Relaxed structures from a DFT study of an ordered monolayer of the phosphonic acid C12H27O3P (R-PO(OH)2 → RPO3H* + H*, R = dodecyl, H* on a surface anion) on bare monoclinic WO3(001)

They can include metastable forms, forms that only their symmetry keeps from distorting, and reference structures, such as a clean host or a free molecule. Many lattices were held, and may come from another functional. Learned potentials proposed many of the starting structures, and made any amorphous part.

A slab (24 C, 54 H, 54 O, 2 P and 16 W atoms), relaxed in rev-vdW-DF2 with the first 32 atoms held:
150
Lattice="5.1873 5.2081 0 -5.2289 5.2081 0 0 0 54" pbc="T T F"
O -1.098 1.441 1.007
O -0.805 6.32 1
O -2.29 4.812 2.746
O 2.88 4.854 2.699
W -1.08 6.256 2.661
W 4.048 6.331 2.661
O -4.856 5.127 2.781
O -2.564 7.489 2.782
O 0.109 2.528 3.24
O 0.368 5.108 3.168
O 2.628 7.508 3.171
O 0.051 7.768 3.194
W 1.564 3.659 3.407
W -3.744 3.763 3.408
O 4.067 5.947 4.964
O -1.424 6.228 4.975
O 1.916 3.687 5.095
O -3.694 4.072 5.104
W -1.072 1.102 6.664
O 0.459 2.131 6.727
O -2.209 2.538 6.728
O 0.05 4.708 6.725
W -1.014 6.202 6.665
O 0.395 7.387 6.666
O 2.626 5.152 7.223
O -2.19 7.699 7.233
O -0.018 9.959 7.222
W 1.601 3.622 7.293
W -3.709 3.694 7.293
O -2.533 5.107 7.284
O -0.984 1.367 8.868
O -0.675 6.237 8.857
O 1.203 3.583 9.012
O 1.478 8.49 9.007
O -2.042 4.607 10.64
O 3.135 4.635 10.566
W -1.023 6.176 10.601
W 4.162 6.19 10.602
O -2.574 7.24 10.642
O -4.652 5.155 10.753
O 2.616 7.222 11.006
O 0.56 5.158 11.103
O -0.004 7.762 11.119
O 0.055 2.516 11.183
W 1.582 3.577 11.152
W 1.558 8.789 11.151
O 4.07 5.953 12.786
O -1.292 6.118 12.791
O 1.983 3.553 12.877
O -3.44 3.778 12.898
O 0.08 4.483 14.55
W -0.907 6.066 14.527
W 4.286 6.064 14.546
O 0.617 7.131 14.521
O 0.644 1.901 14.55
O 0.031 9.682 14.747
O -1.978 2.452 14.862
W -3.52 3.513 15.046
W 1.7 3.488 15.029
O -2.525 5.073 15.038
O 2.655 5.082 14.995
O -1.987 7.651 15.012
O -0.688 0.826 16.713
O -0.628 5.964 16.687
O 1.352 3.386 16.775
O 1.406 8.534 16.802
H 2.029 2.179 17.518
H 0.059 8.351 17.542
H 0.074 3.16 17.595
H 2.007 7.402 17.609
P -1.192 1.398 18.026
O -2.773 6.621 18.033
P -1.203 6.586 17.951
O -0.762 8.094 18.087
O -0.704 2.888 18.196
O 2.434 6.662 18.173
H 0.108 5.002 19.15
H 0.09 10.174 19.14
H -2.39 4.309 19.317
H 2.835 4.277 19.341
C -0.714 5.678 19.435
C 4.512 5.642 19.465
C -1.876 4.911 20.085
C 3.352 4.872 20.113
H -0.293 6.421 20.135
H -0.23 1.149 20.18
H -2.621 5.632 20.463
H 2.609 5.592 20.497
H -0.649 3.304 20.855
H 2.113 7.829 20.921
H -0.662 8.46 20.878
H 2.134 2.59 20.954
C 3.788 3.945 21.245
C -1.436 3.99 21.22
C -2.621 3.188 21.759
C 2.595 3.157 21.788
H -0.977 4.58 22.039
H -3.406 3.888 22.106
H 1.817 3.866 22.131
H 4.255 4.53 22.061
H -1.505 1.507 22.551
H -3.984 6.091 22.597
H 1.225 6.119 22.558
H -1.526 6.683 22.59
C -2.296 7.404 22.926
C 2.911 7.433 22.892
C -3.523 6.648 23.437
C 1.688 6.671 23.402
H -1.817 2.785 23.73
H 0.922 7.397 23.738
H 0.941 2.169 23.768
H -1.837 7.968 23.762
H 0.285 4.41 24.2
H 2.748 4.961 24.204
H 0.259 9.601 24.245
H -2.463 4.943 24.252
C 1.991 5.697 24.538
C -3.222 5.679 24.58
C 0.748 4.964 25.042
C -4.464 4.947 25.086
H 0.01 0.481 25.41
H -0.008 5.706 25.364
H -2.758 6.236 25.418
H 2.457 6.248 25.378
H -0.693 2.726 25.863
H 1.775 3.245 25.866
H -0.721 7.923 25.911
H 1.751 8.435 25.907
C 1.029 3.995 26.19
C 1.006 9.186 26.234
C -0.224 3.284 26.699
C -0.246 8.476 26.747
H -0.972 4.037 27.014
H 1.5 4.546 27.028
H -3.706 4.528 27.07
H -0.989 9.23 27.069
H 0.78 1.563 27.536
H -1.737 6.26 27.603
H 3.473 6.276 27.562
H 0.757 6.749 27.572
C 0.045 2.324 27.857
C 0.025 7.51 27.9
C -1.221 1.639 28.368
C -1.242 6.826 28.41
H -1.95 2.379 28.738
H 0.526 2.881 28.683
H 0.51 8.061 28.727
H -1.968 7.566 28.786
H -1.026 6.12 29.228
H 4.182 6.146 29.19

A slab (24 C, 54 H, 54 O, 2 P and 16 W atoms), relaxed in rev-vdW-DF2 with the first 32 atoms held:
150
Lattice="5.1873 5.2081 0 -5.2289 5.2081 0 0 0 54" pbc="T T F"
O -1.098 1.441 1.007
O -0.805 6.32 1
O -2.29 4.812 2.746
O 2.88 4.854 2.699
W -1.08 6.256 2.661
W 4.048 6.331 2.661
O -4.856 5.127 2.781
O -2.564 7.489 2.782
O 0.109 2.528 3.24
O 0.368 5.108 3.168
O 2.628 7.508 3.171
O 0.051 7.768 3.194
W 1.564 3.659 3.407
W -3.744 3.763 3.408
O 4.067 5.947 4.964
O -1.424 6.228 4.975
O 1.916 3.687 5.095
O -3.694 4.072 5.104
W -1.072 1.102 6.664
O 0.459 2.131 6.727
O -2.209 2.538 6.728
O 0.05 4.708 6.725
W -1.014 6.202 6.665
O 0.395 7.387 6.666
O 2.626 5.152 7.223
O -2.19 7.699 7.233
O -0.018 9.959 7.222
W 1.601 3.622 7.293
W -3.709 3.694 7.293
O -2.533 5.107 7.284
O -0.984 1.367 8.868
O -0.675 6.237 8.857
O 1.201 3.583 9.012
O 1.477 8.49 9.007
O -2.043 4.605 10.639
O 3.134 4.631 10.564
W -1.026 6.177 10.599
W 4.16 6.185 10.601
O -2.577 7.237 10.637
O -4.653 5.152 10.758
O 2.612 7.217 10.998
W 1.577 3.575 11.15
O 0.558 5.155 11.105
O -0.005 7.759 11.119
W 1.559 8.786 11.149
O 0.052 2.514 11.181
O 4.06 5.957 12.782
O -1.298 6.12 12.789
O 1.983 3.543 12.874
O -3.432 3.766 12.897
O 0.074 4.477 14.54
W 4.282 6.049 14.543
W -0.91 6.061 14.525
O 0.613 7.123 14.525
O 0.636 1.895 14.552
O 0.028 9.672 14.724
O -1.981 2.442 14.877
W -3.518 3.507 15.043
W 1.692 3.48 15.027
O -2.532 5.07 15.031
O 2.649 5.073 14.984
O -1.994 7.643 15.019
O -0.688 0.786 16.707
O -0.637 5.934 16.686
O 1.34 3.39 16.773
O 1.396 8.543 16.798
H 2.033 2.184 17.502
H 0.084 3.106 17.605
H 2.009 7.4 17.575
H 0.074 8.305 17.558
P -1.205 1.349 18.02
P -1.213 6.546 17.955
O -2.782 6.619 18.014
O 2.419 6.646 18.13
O -0.726 8.035 18.127
O -0.672 2.817 18.226
H -2.443 4.226 19.217
H 2.767 4.193 19.226
H 0.053 4.941 19.173
H 0.027 10.111 19.175
C -0.785 5.605 19.435
C 4.426 5.568 19.463
C -1.97 4.819 20.017
C 3.236 4.78 20.033
H -0.365 1.068 20.213
H -0.401 6.336 20.169
H -2.738 5.529 20.369
H 2.469 5.491 20.383
H 2.004 2.468 20.791
H -0.757 3.222 20.827
H 2.014 7.7 20.771
H -0.8 8.378 20.848
C 3.619 3.847 21.177
C -1.574 3.888 21.16
C -2.767 3.057 21.634
C 2.414 3.033 21.651
H -3.58 3.737 21.958
H 1.609 3.725 21.967
H 4.031 4.432 22.022
H -1.167 4.475 22.007
H -4.149 5.926 22.409
H 1.103 5.94 22.384
H 3.542 6.601 22.449
H -1.706 6.577 22.483
C -2.503 7.279 22.795
C 2.744 7.298 22.77
C 1.526 6.503 23.241
C -3.725 6.49 23.265
H 0.712 1.987 23.581
H -2.022 2.653 23.626
H 0.733 7.206 23.559
H -2.086 7.846 23.65
H 0.161 4.207 24.03
H -2.638 4.808 24.087
H 2.61 4.818 24.063
H 0.101 9.397 24.055
C -3.42 5.524 24.408
C 1.831 5.536 24.383
C -4.646 4.755 24.9
C 0.601 4.774 24.875
H -0.197 0.266 25.218
H -0.176 5.498 25.189
H 2.273 6.1 25.229
H -2.981 6.089 25.254
H -0.792 2.507 25.684
H 1.665 3.084 25.709
H -0.842 7.689 25.717
H 1.614 8.274 25.725
C 0.897 3.815 26.027
C 0.846 9.002 26.048
C -0.341 3.07 26.525
C -0.386 8.254 26.555
H -1.107 3.802 26.844
H -3.887 4.357 26.888
H 1.347 4.378 26.868
H -1.152 8.984 26.879
H 0.701 1.368 27.352
H -1.812 5.997 27.399
H 3.4 6.034 27.357
H 0.671 6.557 27.375
C -0.052 2.108 27.677
C -0.085 7.293 27.705
C -1.304 1.387 28.175
C -1.329 6.565 28.212
H 0.411 2.668 28.511
H 0.381 7.856 28.535
H -2.046 2.104 28.564
H -2.075 7.279 28.601
H -1.088 5.855 29.019
H 4.115 5.878 28.979

A slab (24 C, 54 H, 54 O, 2 P and 16 W atoms), relaxed in rev-vdW-DF2 with the first 32 atoms held:
150
Lattice="5.1873 5.2081 0 -5.2289 5.2081 0 0 0 54" pbc="T T F"
O -1.098 1.441 1.007
O -0.805 6.32 1
O -2.29 4.812 2.746
O 2.88 4.854 2.699
W -1.08 6.256 2.661
W 4.048 6.331 2.661
O -4.856 5.127 2.781
O -2.564 7.489 2.782
O 0.109 2.528 3.24
O 0.368 5.108 3.168
O 2.628 7.508 3.171
O 0.051 7.768 3.194
W 1.564 3.659 3.407
W -3.744 3.763 3.408
O 4.067 5.947 4.964
O -1.424 6.228 4.975
O 1.916 3.687 5.095
O -3.694 4.072 5.104
W -1.072 1.102 6.664
O 0.459 2.131 6.727
O -2.209 2.538 6.728
O 0.05 4.708 6.725
W -1.014 6.202 6.665
O 0.395 7.387 6.666
O 2.626 5.152 7.223
O -2.19 7.699 7.233
O -0.018 9.959 7.222
W 1.601 3.622 7.293
W -3.709 3.694 7.293
O -2.533 5.107 7.284
O -0.984 1.367 8.868
O -0.675 6.237 8.857
O 1.228 3.566 9.016
O 1.516 8.457 9.001
W -0.94 0.955 10.596
O -2.011 4.603 10.642
O 3.166 4.639 10.586
O -4.601 5.142 10.647
W -0.999 6.174 10.602
O -2.543 7.246 10.717
O 0.597 5.175 11.034
O 2.68 7.22 11.114
O 0.03 7.761 11.114
O 0.085 2.515 11.175
W 1.604 3.598 11.155
W 1.611 8.753 11.159
O 4.299 5.826 12.789
O -1.155 6.038 12.797
O 1.902 3.658 12.894
O -3.499 3.878 12.895
W -0.815 0.85 14.548
W -0.908 6.216 14.548
O 0.7 7.171 14.525
O 0.727 1.95 14.626
O -1.873 2.489 14.592
O 0.13 4.569 14.83
O -1.92 7.756 14.784
W -3.382 3.497 15.045
O -2.443 5.103 15.048
O 2.746 5.122 14.97
O 0.149 9.74 14.992
W 1.682 3.56 15.061
O -0.855 1.185 16.717
O -0.79 6.399 16.689
O 1.674 3.402 16.84
O 1.763 8.393 16.801
H 0.414 3.835 17.626
H 3.057 4.008 17.566
H -3.9 4.451 17.647
H 1.461 7.101 17.687
O 3.937 4.183 18.023
P 4.643 5.595 17.968
P -0.311 5.862 18.018
O -0.34 4.298 18.141
O -4.247 5.256 18.164
O 1.195 6.301 18.262
H -2.337 6.639 18.948
H -1.852 1.927 19.202
C -1.34 6.445 19.378
C -0.97 1.319 19.452
H -0.137 2.022 19.635
H -0.92 7.42 19.68
H -1.99 4.57 20.227
H 0.532 4.595 20.434
H 3.146 4.92 20.436
H 0.403 9.509 20.385
C -1.447 5.472 20.562
C 3.947 5.64 20.68
C -0.123 5.046 21.2
C -0.049 10.104 21.198
H -2.085 5.947 21.33
H -4.465 5.636 21.488
H 3.547 6.285 21.484
H 0.418 5.93 21.585
H 1.446 2.86 21.965
H -1.03 3.242 21.964
H 1.402 7.935 22.047
H -1.084 8.418 22.08
C -0.338 4.03 22.322
C -0.336 9.179 22.379
C 0.948 3.369 22.816
C 0.927 8.482 22.887
H -3.522 4.038 23.199
H 1.66 4.144 23.162
H -0.853 4.515 23.173
H 4.429 4.543 23.206
H -0.019 1.597 23.597
H -2.773 6.348 23.601
H 2.409 6.276 23.684
H -0.068 6.758 23.741
C 0.703 2.363 23.94
C 0.677 7.518 24.045
C -3.256 6.886 24.441
C 1.948 6.823 24.531
H 0.211 2.88 24.787
H 2.691 7.586 24.833
H -2.527 7.654 24.764
H 0.217 8.071 24.887
H -1.757 4.683 25.236
H 3.458 4.63 25.317
H -4.232 5.139 25.274
H 0.979 5.085 25.385
C -3.502 5.908 25.591
C 1.715 5.854 25.689
C -2.222 5.231 26.08
C 2.998 5.174 26.166
H -1.488 6.005 26.374
H -3.978 6.446 26.435
H 3.734 5.947 26.459
H 1.251 6.397 26.537
H -0.676 3.067 26.866
H 2.073 3.416 27.029
H -3.154 3.479 26.951
H -0.664 8.241 26.954
C -2.431 4.265 27.245
C 2.791 4.205 27.329
C -1.132 3.611 27.716
C -1.139 8.764 27.806
H -0.408 4.4 27.992
H -2.899 4.803 28.093
H -0.429 9.556 28.107
H 2.316 4.739 28.175
H 3.148 7.061 28.636
H -2.037 6.977 28.676
C -1.325 2.654 28.891
C -1.341 7.783 28.959
H -0.378 2.176 29.186
H -0.392 7.315 29.266
H -1.721 3.184 29.772
H -1.763 8.291 29.842

A slab (12 C, 27 H, 51 O, 1 P and 16 W atoms), relaxed in rev-vdW-DF2 with the first 32 atoms held:
107
Lattice="5.1873 5.2081 0 -5.2289 5.2081 0 0 0 54" pbc="T T F"
O -1.098 1.441 1.007
O -0.805 6.32 1
O -2.29 4.812 2.746
O 2.88 4.854 2.699
W -1.08 6.256 2.661
W 4.048 6.331 2.661
O -4.856 5.127 2.781
O -2.564 7.489 2.782
O 0.109 2.528 3.24
O 0.368 5.108 3.168
O 2.628 7.508 3.171
O 0.051 7.768 3.194
W 1.564 3.659 3.407
W -3.744 3.763 3.408
O 4.067 5.947 4.964
O -1.424 6.228 4.975
O 1.916 3.687 5.095
O -3.694 4.072 5.104
W -1.072 1.102 6.664
O 0.459 2.131 6.727
O -2.209 2.538 6.728
O 0.05 4.708 6.725
W -1.014 6.202 6.665
O 0.395 7.387 6.666
O 2.626 5.152 7.223
O -2.19 7.699 7.233
O -0.018 9.959 7.222
W 1.601 3.622 7.293
W -3.709 3.694 7.293
O -2.533 5.107 7.284
O -0.984 1.367 8.868
O -0.675 6.237 8.857
O 1.196 3.593 9.012
O 1.492 8.466 9.004
O -2.054 4.611 10.631
O 3.114 4.656 10.563
W -1.052 6.185 10.58
W 4.211 6.165 10.598
O -2.569 7.267 10.623
O -4.645 5.126 10.686
O 0.527 5.157 11.134
O 2.659 7.229 11.094
O 0.007 7.739 11.141
O 0.077 2.494 11.204
W 1.573 3.608 11.174
W 1.577 8.752 11.182
O -1.414 6.111 12.749
O 4.173 5.824 12.789
O 1.993 3.58 12.892
O -3.498 3.854 12.92
W -1.001 6.11 14.448
O 0.64 1.961 14.521
W 4.305 6.071 14.545
O 0.083 4.577 14.64
O 0.531 7.152 14.579
O -2.016 2.418 14.654
O 0.106 9.733 14.937
O 2.719 5.044 15.048
W 1.653 3.513 15.119
O -2.008 7.592 15.106
W 1.681 8.684 15.137
O -2.419 5.029 15.211
O -0.718 1.118 16.644
O 1.302 3.438 16.824
O 1.585 8.329 16.847
H -1.263 8.65 17.767
H 2.183 7.271 17.892
H 0.388 2.914 18.038
P -0.995 1.23 18.128
O 2.663 6.579 18.456
O -0.245 2.493 18.706
H -1.819 6.168 18.667
H -4.626 4.856 18.8
C -1.326 8.948 18.829
H 2.84 3.954 19.034
C 4.728 5.012 19.062
H 0.18 7.513 19.448
C -1.761 6.575 19.697
C -0.85 7.804 19.726
H -2.5 3.89 19.838
H -2.792 6.885 19.961
H 4.698 5.309 20.127
H -0.316 5.084 20.309
C -1.287 5.482 20.659
C -2.272 4.326 20.83
H -0.789 8.17 20.769
H 2.217 6.886 20.873
H -3.23 4.713 21.23
H -0.773 2.868 21.346
H 2.073 4.516 21.543
H -1.091 5.937 21.65
C -1.742 3.221 21.747
C 2.496 7.236 21.883
H 1.786 2.064 22.211
H 4.097 5.829 22.266
H 1.553 7.561 22.365
C 2.225 4.8 22.604
H -1.524 3.644 22.747
C 3.089 6.061 22.666
H 1.215 5.025 22.998
H -1.406 8.599 22.973
C 1.94 2.355 23.264
C 2.81 3.608 23.363
H 0.944 2.528 23.704
H 3.249 6.352 23.721
H -2.834 6.706 23.785
H 2.948 3.883 24.425

A slab (12 C, 27 H, 51 O, 1 P and 16 W atoms), relaxed in rev-vdW-DF2 with the first 32 atoms held:
107
Lattice="5.1873 5.2081 0 -5.2289 5.2081 0 0 0 54" pbc="T T F"
O -1.098 1.441 1.007
O -0.805 6.32 1
O -2.29 4.812 2.746
O 2.88 4.854 2.699
W -1.08 6.256 2.661
W 4.048 6.331 2.661
O -4.856 5.127 2.781
O -2.564 7.489 2.782
O 0.109 2.528 3.24
O 0.368 5.108 3.168
O 2.628 7.508 3.171
O 0.051 7.768 3.194
W 1.564 3.659 3.407
W -3.744 3.763 3.408
O 4.067 5.947 4.964
O -1.424 6.228 4.975
O 1.916 3.687 5.095
O -3.694 4.072 5.104
W -1.072 1.102 6.664
O 0.459 2.131 6.727
O -2.209 2.538 6.728
O 0.05 4.708 6.725
W -1.014 6.202 6.665
O 0.395 7.387 6.666
O 2.626 5.152 7.223
O -2.19 7.699 7.233
O -0.018 9.959 7.222
W 1.601 3.622 7.293
W -3.709 3.694 7.293
O -2.533 5.107 7.284
O -0.984 1.367 8.868
O -0.675 6.237 8.857
O 1.21 3.565 9.014
O 1.515 8.453 9
O 3.13 4.64 10.549
O -2.024 4.601 10.642
O -4.622 5.118 10.633
W 4.227 6.139 10.577
W -1.003 6.172 10.603
O -2.543 7.246 10.68
O 0.569 5.143 11.093
O 2.689 7.222 11.13
O 0.037 7.739 11.13
O 0.091 2.471 11.217
W 1.592 3.571 11.18
W 1.612 8.752 11.175
O 4.241 5.702 12.734
O -1.255 6.061 12.802
O 1.98 3.6 12.904
O -3.517 3.902 12.906
W 4.296 6.064 14.445
W -0.89 6.115 14.541
O 0.614 7.224 14.458
O -1.948 2.394 14.616
O 0.179 4.549 14.643
O 0.629 1.919 14.663
O -1.992 7.642 14.951
W -3.498 3.508 15.115
W 1.711 3.505 15.14
O -2.409 5.016 15.107
O 2.788 5.084 15.134
O 0.108 9.799 15.11
O -0.572 6.224 16.634
O 1.711 8.291 16.805
O 1.434 3.387 16.864
H -3.473 5.751 17.758
H 0.37 3.973 17.919
H 1.206 7.369 18.02
P -0.472 5.979 18.124
O -0.325 4.454 18.477
H 4.465 5.194 18.664
O 0.786 6.742 18.695
C -3.172 5.69 18.819
H -2.062 7.581 18.772
H -2.952 4.627 19.023
C -1.903 6.522 19.046
H 0.622 1.983 19.447
C 0.915 0.953 19.721
C 4.875 5.249 19.693
H 2.201 4.491 19.84
H -0.042 9.425 19.953
H -1.609 6.504 20.112
H 3.379 6.686 20.311
C 3.783 5.716 20.66
C 2.632 4.726 20.832
H -3.944 6.22 20.763
H -0.004 3.998 20.877
H 3.025 3.772 21.237
H 1.16 6.214 21.335
H -2.376 3.845 21.529
H 4.24 5.914 21.649
C 1.521 5.252 21.744
C 0.338 4.292 21.885
H -1.086 5.883 22.244
H 0.359 8.751 22.179
H 0.67 3.358 22.379
C -2.1 4.005 22.591
C -0.848 4.881 22.654
H 1.941 5.481 22.742
H -3.523 5.594 22.944
H -1.869 3 22.993
C 0.639 8.913 23.233
C -3.302 4.585 23.339
H -0.566 5.053 23.71
H 0.815 7.921 23.681
H -0.226 9.365 23.745
H -3.035 4.728 24.402

A slab (12 C, 27 H, 51 O, 1 P and 16 W atoms), relaxed in rev-vdW-DF2 with the first 32 atoms held:
107
Lattice="5.1873 5.2081 0 -5.2289 5.2081 0 0 0 54" pbc="T T F"
O -1.098 1.441 1.007
O -0.805 6.32 1
O -2.29 4.812 2.746
O 2.88 4.854 2.699
W -1.08 6.256 2.661
W 4.048 6.331 2.661
O -4.856 5.127 2.781
O -2.564 7.489 2.782
O 0.109 2.528 3.24
O 0.368 5.108 3.168
O 2.628 7.508 3.171
O 0.051 7.768 3.194
W 1.564 3.659 3.407
W -3.744 3.763 3.408
O 4.067 5.947 4.964
O -1.424 6.228 4.975
O 1.916 3.687 5.095
O -3.694 4.072 5.104
W -1.072 1.102 6.664
O 0.459 2.131 6.727
O -2.209 2.538 6.728
O 0.05 4.708 6.725
W -1.014 6.202 6.665
O 0.395 7.387 6.666
O 2.626 5.152 7.223
O -2.19 7.699 7.233
O -0.018 9.959 7.222
W 1.601 3.622 7.293
W -3.709 3.694 7.293
O -2.533 5.107 7.284
O -0.984 1.367 8.868
O -0.675 6.237 8.857
O 1.203 3.587 9.014
O 1.493 8.466 9.004
O -2.051 4.608 10.633
O 3.12 4.656 10.568
W -1.041 6.176 10.581
W 4.209 6.172 10.6
O -2.563 7.26 10.638
O -4.645 5.131 10.681
O 0.539 5.155 11.122
O 2.66 7.235 11.103
O 0.007 7.739 11.137
O 0.079 2.498 11.204
W 1.584 3.601 11.175
W 1.571 8.76 11.183
O 4.183 5.831 12.798
O -1.371 6.087 12.751
O 1.995 3.582 12.894
O -3.525 3.874 12.918
W -0.906 0.916 14.549
O 0.645 1.971 14.536
W -0.982 6.091 14.456
O -2.024 2.45 14.633
O 0.543 7.16 14.615
O 0.104 4.576 14.684
O 2.72 5.057 15.047
O 0.104 9.777 14.99
W 1.69 3.505 15.125
O -1.98 7.599 15.076
O -2.417 5.046 15.195
W 1.65 8.708 15.151
O -0.841 1.225 16.657
O 1.386 3.379 16.838
O 1.57 8.411 16.873
H 0.4 9.204 17.772
H 1.766 5.749 17.9
H 1.1 2.264 17.955
P -0.501 0.792 18.07
O -0.355 9.658 18.26
O 0.838 1.483 18.544
H -0.687 5.216 18.748
H -1.986 2.316 19.038
C 2.069 5.654 18.957
H 2.259 4.581 19.133
C 3.366 6.441 19.19
H 0.674 7.179 19.605
H -3.014 4.57 19.824
C -0.313 5.256 19.791
C 0.937 6.136 19.864
H -0.035 4.215 20.054
H 3.741 6.304 20.219
H -1.797 6.723 20.365
C -1.43 5.74 20.719
C -2.608 4.773 20.834
H -0.122 9.349 20.813
H 1.293 6.161 20.912
H -2.248 3.802 21.228
H -4.069 6.277 21.337
H 2.754 3.939 21.576
C -3.732 5.299 21.729
H -1.009 5.917 21.728
C 0.256 9.563 21.83
H 0.584 8.587 22.239
H 0.327 3.627 22.316
H 4.093 5.932 22.36
C 3.078 4.04 22.631
C 4.341 4.902 22.688
H -3.329 5.498 22.742
H -1.911 8.221 22.967
H 1.689 5.619 23.133
C 0.658 3.724 23.364
C 1.917 4.587 23.462
H 0.845 2.706 23.744
H 4.677 5 23.738
H -0.177 4.151 23.941
H 2.231 4.669 24.519
